Relaxed surfaces of Au3Ti8N6 (R3m)

Miller indices refer to the conventional cell with roughly a = 3.0 Å, c = 76.1 Å. A slab's termination, or an adsorbate's site, needn't be the most stable one. Unless it was free, the lattice is the bulk crystal's, which may come from another functional.

A (0001) slab (3 Au, 6 N and 8 Ti atoms), relaxed in r2SCAN:
17
Lattice="3.0027 0 0 -1.5014 2.6004 0 0 0 37.9005" pbc="T T F"
Au 0 0 7.382
Ti 1.501 0.867 9.535
N 0 1.734 10.657
Ti 0 0 11.869
N 1.501 0.867 13.115
Ti 0 1.734 14.361
N 0 0 15.574
Ti 1.501 0.867 16.693
Au 0 1.734 18.954
Ti 1.501 0.867 21.214
N 0 0 22.333
Ti 0 1.734 23.546
N 1.501 0.867 24.792
Ti 0 0 26.038
N 0 1.734 27.251
Ti 1.501 0.867 28.372
Au 0 0 30.525
